Relaxed point defects in HfZrO4 (P21)

Each is one defect in a periodic cell, named by the atoms that it adds and removes. Nearby atoms may have rearranged, and its site needn't be the most stable one. Unless it was free, the lattice is the bulk crystal's, which may come from another functional.

O in place of one Hf atom (Hf15O65Zr16, charge -2), loosely relaxed in r2SCAN:
96
Lattice="-0.0045 0 10.5335 10.1007 0 5.266 -0.0022 10.1568 5.2668" pbc="T T T"
O 2.19 0.715 1.788
Zr 1.099 2.599 2.411
O 2.899 3.19 3.291
O 0.24 1.291 3.867
O 5.262 1.265 3.864
O 0.22 6.36 3.9
O 0.2 3.836 4.047
O 2.849 0.727 4.482
O 7.886 0.749 4.583
O 2.918 5.673 4.566
Hf 3.865 2.543 5.063
Hf 1.162 0.029 5.413
Hf 1.19 5.106 5.457
O 2.181 3.223 5.926
O 7.246 3.253 5.961
O 2.19 7.834 5.979
O 4.82 1.258 6.438
O 4.853 6.311 6.46
O 9.692 1.445 6.661
O 4.867 3.784 6.671
O 2.148 0.684 7.24
O 7.121 0.655 7.227
O 7.205 5.783 7.186
O 2.074 5.568 7.295
Zr 6.245 2.523 7.722
Zr 1.169 2.585 7.739
Zr 6.242 7.615 7.724
Zr 1.159 7.651 7.658
Zr 8.97 0.03 8
Zr 3.864 5.057 8.06
Zr 8.923 5.138 8.091
Zr 3.948 10.138 8.08
O 2.928 3.183 8.636
O 7.94 3.281 8.595
O 2.883 8.347 8.6
O 7.871 8.346 8.63
O 0.025 1.434 8.976
O 5.139 1.281 9.138
O 5.229 6.361 9.12
O 0.182 6.407 9.158
O 5.275 3.835 9.335
O 0.218 3.881 9.336
O 0.188 8.946 9.31
O 5.222 8.9 9.321
O 7.88 0.782 9.804
O 2.868 5.819 9.845
O 7.916 5.85 9.83
O 3.009 0.697 10.085
Hf 8.938 2.555 10.348
Hf 3.849 7.616 10.349
Hf 3.925 2.63 10.412
Hf 9.014 7.721 10.366
Hf 6.229 0.015 10.689
Hf 6.259 5.121 10.7
Hf 1.154 5.153 10.715
Hf 6.238 10.152 10.709
O 1.828 0.482 10.886
O 2.217 3.341 11.238
O 7.26 3.292 11.221
O 7.227 8.347 11.219
O 2.192 8.379 11.232
O 9.929 1.295 11.674
O 9.875 6.332 11.742
O 4.854 6.361 11.716
O 4.889 1.299 11.758
O 4.899 3.827 11.933
O 9.896 3.817 11.92
O 4.841 8.889 11.926
O 9.821 8.828 11.976
O 7.22 0.719 12.443
O 2.144 5.818 12.471
O 7.204 5.786 12.464
Zr 6.272 2.554 13.006
Zr 6.245 7.636 12.997
Zr 1.133 7.712 13.035
Zr 8.967 0.021 13.347
Zr 3.839 5.07 13.309
Zr 8.935 5.116 13.344
Zr 3.861 10.112 13.305
O 7.92 3.318 13.889
O 2.921 8.297 13.87
O 7.919 8.321 13.895
O 5.237 6.334 14.375
O 0.129 8.874 14.448
O 5.238 3.799 14.593
O 5.267 8.9 14.575
O 7.901 5.835 15.116
Hf 8.976 2.507 15.62
Hf 3.871 7.559 15.61
Hf 8.925 7.67 15.609
Hf 6.236 5.05 15.959
O 7.23 8.373 16.498
O 9.885 6.427 17.036
O 9.888 8.942 17.124
O 9.932 3.92 17.179
O 4.841 8.88 17.179

O in place of one Hf atom (Hf15O65Zr16, charge -4), loosely relaxed in r2SCAN:
96
Lattice="-0.0045 0 10.5335 10.1007 0 5.266 -0.0022 10.1568 5.2668" pbc="T T T"
O 2.33 0.945 1.98
Zr 1.157 2.514 2.402
Zr 3.846 0.016 2.757
O 2.839 3.268 3.422
O 5.211 1.261 3.841
O 0.236 1.263 3.861
O 0.203 6.341 3.903
O 0.173 3.811 4.098
O 2.886 0.711 4.631
O 7.818 0.713 4.597
O 2.882 5.709 4.595
Hf 3.853 2.532 5.1
Hf 1.191 5.038 5.485
O 2.185 3.203 6.007
O 7.235 3.243 5.98
O 2.21 7.963 6.01
O 4.86 6.314 6.447
O 4.832 1.243 6.465
O 9.701 1.394 6.634
O 4.878 3.785 6.69
O 7.129 0.629 7.225
O 7.193 5.755 7.204
O 2.143 0.615 7.286
O 2.102 5.631 7.275
Zr 1.16 7.636 7.655
Zr 6.2 7.609 7.726
Zr 1.218 2.449 7.847
Zr 6.236 2.52 7.763
Zr 8.96 0.019 7.994
Zr 3.862 5.054 8.079
Zr 8.919 5.104 8.104
O 7.935 3.249 8.618
O 2.984 3.254 8.585
O 7.855 8.285 8.638
O 2.851 8.373 8.619
O 5.256 1.237 9.108
O 5.224 6.333 9.119
O 0.16 6.375 9.155
O 0.182 8.913 9.305
O 5.228 8.863 9.327
O 0.244 3.829 9.406
O 5.239 3.784 9.386
O 7.916 0.74 9.824
O 7.897 5.801 9.849
O 2.827 5.865 9.83
O 3.048 0.567 9.896
O 1.898 1.479 9.906
Hf 3.847 7.612 10.347
Hf 3.729 2.472 10.404
Hf 8.963 2.519 10.382
Hf 9 7.678 10.372
Hf 6.229 0.009 10.673
Hf 6.23 5.044 10.711
Hf 6.205 10.117 10.701
Hf 1.174 10.151 10.665
Hf 1.146 5.167 10.76
O 7.286 3.266 11.249
O 7.226 8.316 11.226
O 2.183 8.356 11.236
O 2.329 3.576 11.391
O 9.97 1.248 11.645
O 4.918 1.279 11.697
O 4.848 6.316 11.696
O 9.889 6.292 11.733
O 4.851 8.83 11.916
O 4.916 3.789 11.999
O 9.913 3.762 11.993
O 9.797 8.784 11.986
O 7.207 0.711 12.44
O 7.222 5.769 12.47
O 2.13 5.901 12.505
Zr 6.242 2.537 13.02
Zr 6.246 7.579 12.992
Zr 1.136 7.719 13.061
Zr 3.787 5.03 13.299
Zr 3.92 10.103 13.281
Zr 8.944 5.062 13.354
O 7.857 3.361 13.939
O 2.932 8.262 13.852
O 7.897 8.304 13.904
O 9.836 1.482 14.108
O 5.214 6.301 14.358
O 0.1 8.872 14.473
O 5.214 3.785 14.63
O 5.257 8.875 14.581
O 7.887 5.837 15.13
Hf 8.935 2.484 15.649
Hf 3.845 7.567 15.605
Hf 8.915 7.649 15.609
Hf 6.227 5.034 15.959
O 7.241 8.364 16.519
O 9.86 6.413 17.049
O 9.885 8.909 17.124
O 9.929 3.889 17.203
O 4.841 8.877 17.178
Zr 8.893 10.098 18.574

O in place of one Hf atom (Hf15O65Zr16, charge -6), loosely relaxed in r2SCAN:
96
Lattice="-0.0045 0 10.5335 10.1007 0 5.266 -0.0022 10.1568 5.2668" pbc="T T T"
O 2.36 1.02 1.84
Zr 1.138 2.58 2.446
Zr 3.901 0.087 2.768
O 2.857 3.256 3.442
O 0.272 1.265 3.853
O 5.267 1.287 3.885
O 0.22 6.373 3.907
O 0.233 3.84 4.121
O 2.907 0.736 4.586
O 2.916 5.698 4.607
O 7.901 0.635 4.654
Hf 3.867 2.565 5.147
Hf 1.244 5.078 5.527
O 7.301 3.234 5.992
O 2.157 7.822 5.969
O 2.218 3.227 6.076
O 4.906 6.362 6.387
O 4.851 1.272 6.478
O 9.665 1.425 6.712
O 4.882 3.797 6.684
O 7.215 5.764 7.199
O 2.166 0.592 7.308
O 7.113 0.604 7.265
O 2.123 5.597 7.337
Zr 6.196 7.604 7.685
Zr 1.169 7.65 7.67
Zr 6.256 2.553 7.782
Zr 1.16 2.42 7.891
Zr 8.954 0.029 8.019
Zr 8.926 5.117 8.118
Zr 3.884 4.96 8.159
O 8.042 3.223 8.602
O 7.863 8.257 8.627
O 2.859 8.438 8.578
O 3.007 3.141 8.735
O 5.18 1.308 9.127
O 5.179 6.392 9.084
O 5.492 3.919 9.21
O 0.189 6.42 9.161
O 0.201 8.943 9.304
O 5.244 8.912 9.303
O 0.178 3.925 9.39
O 7.887 0.759 9.837
O 1.285 1.665 9.876
O 7.925 5.809 9.851
O 2.848 5.869 9.853
Hf 3.885 7.635 10.322
Hf 8.991 2.539 10.384
Hf 9.03 7.715 10.367
Hf 3.126 1.886 10.472
Hf 1.217 10.149 10.648
Hf 6.114 0.085 10.652
Hf 6.24 5.036 10.718
Hf 6.222 10.147 10.724
Hf 1.171 5.156 10.762
O 2.195 8.344 11.197
O 7.251 8.331 11.205
O 7.32 3.259 11.252
O 2.349 3.551 11.432
O 10.039 1.245 11.569
O 9.91 6.322 11.741
O 4.869 6.368 11.662
O 4.834 1.351 11.766
O 4.871 8.858 11.883
O 9.911 3.788 11.992
O 9.839 8.824 11.973
O 5.077 3.943 12.113
O 7.131 0.712 12.431
O 7.272 5.816 12.449
O 2.108 5.865 12.511
Zr 6.257 2.591 13.037
Zr 6.277 7.587 12.97
Zr 1.154 7.71 13.039
Zr 3.804 5.052 13.314
Zr 3.938 10.057 13.335
Zr 8.958 5.101 13.367
O 3.017 8.096 13.726
O 9.466 1.674 13.78
O 7.982 8.28 13.862
O 7.77 3.501 14.006
O 5.235 6.302 14.33
O 0.108 8.915 14.427
O 5.448 8.835 14.504
O 5.188 3.795 14.682
O 7.895 5.91 15.143
O 3.361 10.051 15.282
Hf 9.04 2.421 15.614
Hf 3.848 7.682 15.575
Hf 8.919 7.681 15.604
Hf 6.26 5.035 15.935
O 7.279 8.435 16.532
O 9.876 6.425 17.048
O 9.917 8.918 17.101
O 9.97 3.908 17.222
O 4.864 8.911 17.184
Zr 8.83 10.061 18.492

O in place of one Hf atom (Hf15O65Zr16, charge -1, atomic moments summing to 0.9 μB), loosely relaxed in r2SCAN:
96
Lattice="-0.0045 0 10.5335 10.1007 0 5.266 -0.0022 10.1568 5.2668" pbc="T T T"
O 2.159 0.65 1.75
Zr 1.076 2.624 2.431
O 2.896 3.185 3.284
O 0.232 1.292 3.861
O 5.272 1.262 3.86
O 0.227 6.365 3.903
O 0.197 3.837 4.048
O 2.842 0.734 4.464
O 7.9 0.753 4.581
O 2.908 5.698 4.561
Hf 3.861 2.544 5.062
Hf 1.163 0.031 5.413
Hf 1.185 5.11 5.459
O 2.191 3.245 5.935
O 7.243 3.249 5.971
O 2.194 7.895 5.972
O 4.826 1.247 6.422
O 4.864 6.304 6.454
O 9.733 1.437 6.638
O 4.87 3.775 6.684
O 2.16 0.702 7.232
O 7.124 0.659 7.228
O 7.21 5.79 7.184
O 2.103 5.641 7.264
Zr 6.242 2.519 7.733
Zr 1.168 2.585 7.742
Zr 6.255 7.611 7.72
Zr 1.148 7.657 7.69
Zr 8.974 0.036 7.993
Zr 3.872 5.061 8.055
Zr 8.919 5.15 8.095
Zr 3.98 10.122 8.112
O 7.935 3.291 8.597
O 2.882 8.355 8.606
O 7.888 8.351 8.623
O 2.912 3.192 8.652
O 0.041 1.425 8.993
O 5.058 1.278 9.133
O 5.226 6.36 9.109
O 0.185 6.405 9.159
O 5.271 3.836 9.343
O 0.213 3.881 9.337
O 0.195 8.943 9.311
O 5.23 8.896 9.319
O 7.859 0.797 9.794
O 2.863 5.813 9.843
O 7.915 5.861 9.829
O 2.775 0.74 10.08
Hf 8.928 2.554 10.349
Hf 3.846 7.599 10.349
Hf 3.929 2.66 10.43
Hf 9.03 7.727 10.366
Hf 6.229 0.011 10.693
Hf 6.265 5.123 10.696
Hf 1.15 5.153 10.717
Hf 6.256 10.154 10.704
O 1.888 0.191 10.959
O 2.195 3.316 11.246
O 7.256 3.294 11.225
O 2.214 8.399 11.249
O 7.249 8.36 11.223
O 4.837 1.278 11.741
O 9.931 1.297 11.675
O 4.861 6.354 11.709
O 9.884 6.344 11.751
O 4.889 3.82 11.93
O 9.9 3.822 11.924
O 4.864 8.872 11.915
O 9.857 8.847 11.969
O 7.205 0.727 12.441
O 2.152 5.818 12.468
O 7.207 5.786 12.462
Zr 6.274 2.555 13.005
Zr 6.267 7.625 12.995
Zr 1.138 7.712 13.035
Zr 3.881 10.09 13.24
Zr 8.971 0.027 13.345
Zr 3.838 5.074 13.312
Zr 8.936 5.116 13.345
O 7.911 3.32 13.892
O 2.914 8.327 13.894
O 7.935 8.324 13.886
O 5.236 6.337 14.372
O 0.143 8.887 14.451
O 5.228 3.799 14.597
O 5.264 8.906 14.573
O 7.902 5.84 15.114
Hf 8.976 2.511 15.622
Hf 3.91 7.554 15.595
Hf 8.927 7.67 15.616
Hf 6.248 5.037 15.961
O 7.232 8.382 16.491
O 9.888 6.432 17.039
O 9.898 8.945 17.129
O 9.925 3.927 17.188
O 4.835 8.874 17.174

O in place of one Hf atom (Hf15O65Zr16, charge -3, atomic moments summing to 0.9 μB), loosely relaxed in r2SCAN:
96
Lattice="-0.0045 0 10.5335 10.1007 0 5.266 -0.0022 10.1568 5.2668" pbc="T T T"
O 2.222 0.791 2.087
Zr 1.183 2.489 2.399
Zr 3.844 0.013 2.79
O 2.899 3.243 3.348
O 5.234 1.276 3.848
O 0.22 1.288 3.896
O 0.225 6.347 3.897
O 0.192 3.829 4.067
O 7.86 0.754 4.578
O 2.912 5.705 4.58
O 2.903 0.711 4.656
Hf 3.87 2.541 5.083
Hf 1.17 0.028 5.417
Hf 1.187 5.091 5.45
O 2.184 3.23 5.95
O 7.251 3.26 5.966
O 2.199 7.89 5.988
O 4.851 1.264 6.454
O 4.85 6.316 6.464
O 9.686 1.418 6.646
O 4.873 3.785 6.686
O 7.128 0.634 7.223
O 7.21 5.783 7.197
O 2.128 0.679 7.282
O 2.08 5.589 7.286
Zr 6.257 2.513 7.728
Zr 1.165 2.578 7.743
Zr 6.212 7.629 7.732
Zr 1.157 7.666 7.655
Zr 8.977 0.03 7.999
Zr 3.855 5.061 8.067
Zr 8.944 5.108 8.079
O 2.924 3.186 8.638
O 7.944 3.269 8.597
O 2.874 8.327 8.618
O 7.846 8.349 8.637
O 5.187 1.281 9.125
O 5.229 6.352 9.121
O 0.185 6.402 9.16
O 5.275 3.833 9.347
O 0.23 3.872 9.341
O 0.191 8.94 9.311
O 5.221 8.882 9.335
O 7.884 0.771 9.805
O 7.922 5.837 9.83
O 3.031 0.713 9.923
O 2.872 5.808 9.85
O 1.719 0.593 10.322
Hf 8.949 2.549 10.351
Hf 3.934 2.626 10.408
Hf 3.853 7.619 10.351
Hf 9.002 7.705 10.362
Hf 6.227 0.015 10.684
Hf 1.161 5.142 10.733
Hf 6.267 5.113 10.707
Hf 6.223 10.142 10.687
O 7.263 3.29 11.223
O 7.225 8.335 11.22
O 2.188 8.367 11.242
O 2.26 3.375 11.255
O 4.888 1.299 11.716
O 9.929 1.287 11.674
O 9.885 6.325 11.738
O 4.863 6.354 11.717
O 9.895 3.812 11.934
O 4.845 8.874 11.916
O 4.91 3.825 11.953
O 9.805 8.814 11.97
O 7.21 0.722 12.44
O 2.154 5.834 12.479
O 7.216 5.789 12.467
Zr 6.265 2.549 13.018
Zr 6.247 7.634 12.993
Zr 1.142 7.712 13.039
Zr 8.94 0.002 13.332
Zr 3.84 5.071 13.327
Zr 3.883 10.127 13.275
Zr 8.941 5.112 13.352
O 7.91 3.331 13.896
O 2.925 8.302 13.869
O 7.923 8.307 13.899
O 10.046 1.451 14.2
O 5.243 6.339 14.383
O 0.096 8.852 14.435
O 5.249 3.807 14.61
O 5.273 8.907 14.564
O 7.907 5.832 15.125
Hf 8.972 2.509 15.633
Hf 3.872 7.583 15.611
Hf 8.93 7.666 15.613
Hf 6.24 5.056 15.973
O 7.232 8.37 16.502
O 9.888 6.417 17.04
O 9.884 8.932 17.124
O 9.949 3.891 17.174
O 4.831 8.89 17.174

O in place of one Hf atom (Hf15O65Zr16, charge -5, atomic moments summing to 0.9 μB), loosely relaxed in r2SCAN:
96
Lattice="-0.0045 0 10.5335 10.1007 0 5.266 -0.0022 10.1568 5.2668" pbc="T T T"
O 2.443 1.054 1.836
Zr 1.145 2.55 2.395
Zr 3.898 0.051 2.786
O 2.863 3.269 3.4
O 0.284 1.266 3.856
O 5.247 1.285 3.867
O 0.219 6.341 3.903
O 0.226 3.827 4.091
O 2.894 0.725 4.585
O 7.867 0.698 4.617
O 2.931 5.683 4.605
Hf 3.871 2.557 5.103
Hf 1.187 0.024 5.414
Hf 1.233 5.071 5.493
O 2.197 3.203 6.019
O 7.286 3.255 5.986
O 2.171 7.818 5.976
O 4.874 6.332 6.445
O 4.841 1.273 6.47
O 9.623 1.408 6.724
O 4.867 3.791 6.656
O 7.21 5.779 7.202
O 7.094 0.594 7.272
O 2.129 0.657 7.285
O 2.106 5.547 7.324
Zr 1.17 7.636 7.67
Zr 6.189 7.61 7.707
Zr 6.24 2.544 7.762
Zr 1.196 2.538 7.853
Zr 8.952 0.01 8.026
Zr 3.899 4.985 8.14
Zr 8.92 5.096 8.109
O 8.022 3.217 8.586
O 7.863 8.267 8.632
O 2.858 8.42 8.586
O 3.03 3.118 8.688
O 5.195 6.388 9.119
O 5.176 1.303 9.164
O 5.467 3.907 9.2
O 0.171 6.427 9.154
O 0.179 3.955 9.328
O 0.185 8.94 9.322
O 5.244 8.904 9.31
O 7.905 0.752 9.822
O 7.922 5.798 9.847
O 2.836 5.885 9.83
O 3.11 0.114 9.897
O 1.3 2.008 10.187
Hf 3.869 7.642 10.341
Hf 8.986 2.544 10.366
Hf 9.02 7.69 10.372
Hf 3.373 1.959 10.5
Hf 6.2 0.044 10.657
Hf 6.224 5.04 10.708
Hf 1.156 5.186 10.739
Hf 6.228 10.151 10.724
O 7.314 3.272 11.235
O 7.247 8.334 11.215
O 2.188 8.368 11.218
O 2.343 3.564 11.358
O 9.945 1.249 11.61
O 9.9 6.304 11.739
O 4.844 6.357 11.691
O 4.909 1.293 11.752
O 4.857 8.859 11.89
O 9.919 3.783 11.97
O 9.835 8.801 11.99
O 5.022 3.884 12.055
O 7.188 0.718 12.439
O 2.119 5.847 12.493
O 7.228 5.803 12.458
Zr 6.27 2.58 13.026
Zr 6.246 7.607 12.974
Zr 1.153 7.695 13.051
Zr 3.827 5.06 13.303
Zr 8.938 5.103 13.342
Zr 3.887 10.093 13.326
O 3.004 8.11 13.761
O 7.88 3.366 13.937
O 7.936 8.28 13.89
O 9.824 1.458 14.009
O 5.243 6.317 14.366
O 0.116 8.865 14.453
O 5.357 8.866 14.536
O 5.232 3.797 14.639
O 7.901 5.854 15.133
Hf 9.051 2.457 15.624
Hf 3.856 7.615 15.587
Hf 8.918 7.664 15.607
Hf 6.25 5.035 15.962
O 7.26 8.407 16.528
O 9.873 6.417 17.045
O 9.905 8.907 17.12
O 9.962 3.895 17.177
O 4.838 8.894 17.164
Zr 8.862 10.063 18.527

O in place of one Hf atom (Hf15O65Zr16, charge +1, atomic moments summing to 0.8 μB), loosely relaxed in r2SCAN:
96
Lattice="-0.0045 0 10.5335 10.1007 0 5.266 -0.0022 10.1568 5.2668" pbc="T T T"
O 2.143 0.595 1.749
Zr 1.06 2.623 2.449
O 2.882 3.183 3.293
O 0.217 1.286 3.876
O 5.262 1.267 3.873
O 0.228 6.384 3.905
O 0.197 3.846 4.048
O 2.833 0.734 4.463
O 2.92 5.693 4.542
O 7.881 0.745 4.559
Hf 3.848 2.55 5.068
Hf 1.157 0.031 5.429
Hf 6.242 0.018 5.434
Hf 1.18 5.125 5.437
O 7.247 3.233 5.98
O 2.202 3.299 5.958
O 2.133 7.718 5.962
O 4.818 1.251 6.425
O 4.906 6.31 6.454
O 9.73 1.42 6.649
O 4.885 3.778 6.691
O 7.117 0.647 7.225
O 2.16 0.722 7.219
O 2.17 5.793 7.202
O 7.226 5.803 7.181
Zr 6.248 2.508 7.744
Zr 1.16 2.578 7.738
Zr 6.265 7.603 7.693
Zr 1.1 7.649 7.789
Zr 8.954 0.038 8.013
Zr 3.911 5.06 8.059
Zr 8.93 5.158 8.095
Zr 3.988 10.118 8.122
O 7.931 3.303 8.604
O 8.029 8.293 8.604
O 2.877 8.358 8.602
O 2.889 3.234 8.657
O 0.046 1.388 8.99
O 5.009 1.267 9.136
O 5.241 6.352 9.102
O 0.173 6.376 9.167
O 0.2 3.85 9.338
O 5.274 3.829 9.339
O 0.173 8.93 9.349
O 5.28 8.885 9.283
O 7.823 0.817 9.787
O 2.856 5.811 9.819
O 7.92 5.845 9.853
O 2.677 0.786 10.095
Hf 8.914 2.57 10.346
Hf 3.866 7.588 10.331
Hf 3.921 2.676 10.429
Hf 8.961 7.649 10.465
Hf 6.191 0.02 10.67
Hf 1.148 5.117 10.704
Hf 6.261 5.109 10.703
O 1.943 0.143 10.978
O 7.25 3.291 11.243
O 7.226 8.353 11.212
O 2.191 3.31 11.263
O 2.237 8.392 11.255
O 4.794 1.27 11.736
O 9.894 1.292 11.677
O 4.855 6.346 11.705
O 9.875 6.316 11.789
O 4.886 3.817 11.926
O 9.913 3.823 11.924
O 4.853 8.868 11.895
O 9.868 8.826 11.99
O 7.151 0.711 12.438
O 2.157 5.834 12.447
O 7.202 5.788 12.464
Zr 6.252 2.56 13.016
Zr 6.261 7.62 12.99
Zr 1.172 7.653 12.976
Zr 3.874 10.089 13.207
Zr 8.911 0.087 13.291
Zr 3.839 5.054 13.308
Zr 8.913 5.083 13.351
O 7.902 3.293 13.898
O 7.932 8.313 13.888
O 2.836 8.379 13.975
O 5.233 6.335 14.364
O 0.026 8.887 14.49
O 5.253 8.891 14.546
O 5.221 3.8 14.595
O 7.895 5.837 15.116
Hf 8.973 2.484 15.632
Hf 3.964 7.52 15.565
Hf 8.904 7.653 15.634
Hf 6.265 5.005 15.963
O 7.228 8.406 16.504
O 9.9 6.413 17.018
O 4.801 8.856 17.141
O 9.917 3.918 17.194
O 9.925 8.936 17.175

O in place of one Zr atom (Hf16O65Zr15, charge -2), loosely relaxed in r2SCAN:
96
Lattice="-0.0045 0 10.5335 10.1007 0 5.266 -0.0022 10.1568 5.2668" pbc="T T T"
O 2.053 0.024 1.998
O 5.249 1.282 3.892
O 0.209 6.419 3.86
O 0.131 1.267 4.016
O 0.041 3.965 4.214
O 7.877 0.733 4.543
O 2.891 5.74 4.538
O 2.871 0.711 4.575
Hf 3.868 2.486 5.114
Hf 6.227 0.01 5.439
Hf 1.118 0.082 5.407
Hf 1.163 5.12 5.434
O 2.094 8.101 5.82
O 7.163 3.219 5.928
O 2.187 3.252 5.919
O 9.833 1.229 6.422
O 4.82 1.269 6.478
O 4.855 6.319 6.461
O 4.831 3.79 6.697
O 2.14 0.717 7.201
O 7.187 0.694 7.194
O 2.138 5.738 7.229
O 7.203 5.752 7.194
Zr 6.247 2.536 7.727
Zr 6.243 7.588 7.742
Zr 1.209 7.705 7.684
Zr 1.166 2.578 7.754
Zr 9.021 0.131 8.061
Zr 8.992 5.034 8.071
Zr 3.844 5.089 8.099
Zr 3.826 10.09 8.089
O 7.933 3.236 8.586
O 2.979 8.135 8.603
O 7.939 8.344 8.588
O 2.882 3.232 8.703
O 0.167 1.328 9.143
O 5.195 1.273 9.144
O 5.231 6.333 9.14
O 0.191 6.388 9.148
O 0.249 3.836 9.317
O 5.278 3.8 9.331
O 0.221 8.911 9.295
O 5.233 8.884 9.345
O 7.83 0.761 9.815
O 7.884 5.868 9.819
O 2.826 0.737 9.887
O 2.864 5.736 9.9
Hf 8.965 2.56 10.348
Hf 8.929 7.636 10.347
Hf 3.959 2.514 10.352
Hf 3.857 7.593 10.388
Hf 1.076 5.14 10.748
Hf 6.261 5.082 10.699
Hf 1.118 0.01 10.758
O 7.257 3.29 11.249
O 7.22 8.342 11.207
O 2.185 8.375 11.21
O 2.232 3.28 11.364
O 4.88 6.359 11.739
O 9.885 6.363 11.745
O 4.805 1.251 11.767
O 9.868 1.329 11.811
O 4.891 3.823 11.911
O 9.841 8.872 11.893
O 9.936 3.835 11.998
O 4.859 8.898 11.953
O 7.173 0.722 12.457
O 2.148 5.834 12.455
O 7.216 5.801 12.466
O 1.891 2.877 12.765
Zr 6.229 2.556 13.023
Zr 1.154 7.697 12.981
Zr 6.271 7.669 13.003
Zr 8.903 0.064 13.348
Zr 8.936 5.113 13.341
Zr 3.889 5.168 13.282
Zr 3.831 10.153 13.345
O 3.018 3.201 13.63
O 2.914 8.306 13.847
O 7.916 3.291 13.906
O 7.955 8.367 13.871
O 5.255 6.366 14.39
O 5.135 3.825 14.594
O 5.237 8.899 14.604
O 0.179 8.95 14.566
O 7.892 5.851 15.112
Hf 3.874 7.577 15.622
Hf 8.926 7.672 15.6
Hf 8.97 2.574 15.684
Hf 6.227 5.052 15.983
Hf 6.218 10.145 15.98
O 7.234 8.359 16.499
O 9.716 3.974 17.01
O 9.912 6.464 17.02
O 4.837 8.841 17.199
O 9.89 8.966 17.16

O in place of one Zr atom (Hf16O65Zr15, charge -4), loosely relaxed in r2SCAN:
96
Lattice="-0.0045 0 10.5335 10.1007 0 5.266 -0.0022 10.1568 5.2668" pbc="T T T"
O 2.115 0.292 1.936
O 3.074 3.002 3.261
O 1.914 3.912 3.294
O 0.22 6.373 3.779
O 5.247 1.264 3.89
O 0.117 1.256 3.995
O 7.856 0.727 4.532
O 2.901 0.665 4.618
O 2.918 5.826 4.552
Hf 3.937 2.48 5.151
Hf 1.224 4.973 5.323
Hf 1.13 0.079 5.387
O 2.204 3.195 5.893
O 7.187 3.213 5.934
O 2.144 8.198 5.87
O 9.795 1.176 6.411
O 4.86 6.324 6.442
O 4.847 1.216 6.493
O 4.85 3.779 6.673
O 2.151 5.716 7.137
O 2.135 0.694 7.202
O 7.194 0.666 7.192
O 7.19 5.741 7.181
Zr 6.224 2.503 7.737
Zr 1.206 7.604 7.675
Zr 6.237 7.585 7.743
Zr 1.191 2.538 7.781
Zr 8.95 5.013 8.032
Zr 9.011 0.083 8.061
Zr 3.842 5.083 8.06
Zr 3.809 10.139 8.085
O 2.938 3.215 8.565
O 7.885 3.174 8.564
O 2.929 8.23 8.568
O 7.932 8.347 8.574
O 5.209 1.245 9.141
O 5.203 6.329 9.097
O 0.154 6.355 9.086
O 0.166 1.296 9.156
O 0.266 3.806 9.331
O 0.211 8.883 9.293
O 5.242 3.806 9.357
O 5.228 8.856 9.359
O 9.852 4.024 9.608
O 2.791 5.866 9.736
O 7.821 0.702 9.811
O 7.823 5.909 9.773
O 2.797 0.8 9.858
Hf 8.941 7.583 10.335
Hf 8.905 2.48 10.377
Hf 3.87 2.563 10.406
Hf 3.818 7.585 10.372
Hf 6.24 5.076 10.697
Hf 6.238 10.111 10.715
Hf 1.137 0.004 10.767
Hf 1.156 5.076 10.756
O 2.441 3.604 11.208
O 7.251 8.331 11.204
O 2.174 8.44 11.18
O 7.274 3.291 11.257
O 4.873 6.319 11.668
O 9.91 6.299 11.663
O 4.822 1.261 11.758
O 9.871 1.297 11.817
O 9.888 8.826 11.925
O 4.967 3.8 11.978
O 9.997 3.786 12.039
O 4.858 8.855 11.971
O 2.234 6.069 12.316
O 7.192 0.71 12.437
O 7.246 5.787 12.438
Zr 1.141 7.715 12.944
Zr 6.249 2.546 13.046
Zr 6.23 7.588 13.005
Zr 3.669 4.951 13.247
Zr 8.961 5.069 13.297
Zr 8.901 0.045 13.355
Zr 3.837 10.155 13.353
O 7.966 3.251 13.892
O 7.928 8.325 13.853
O 2.863 8.38 13.877
O 5.22 6.319 14.342
O 5.248 3.783 14.622
O 0.159 8.921 14.582
O 5.228 8.877 14.605
O 7.887 5.817 15.089
Hf 3.871 7.573 15.595
Hf 8.914 7.635 15.58
Hf 8.975 2.568 15.698
Hf 6.217 5.057 15.941
Hf 6.182 10.138 15.98
O 7.224 8.325 16.481
O 9.757 3.924 17.041
O 9.898 6.433 16.988
O 9.869 8.953 17.148
O 4.855 8.856 17.215
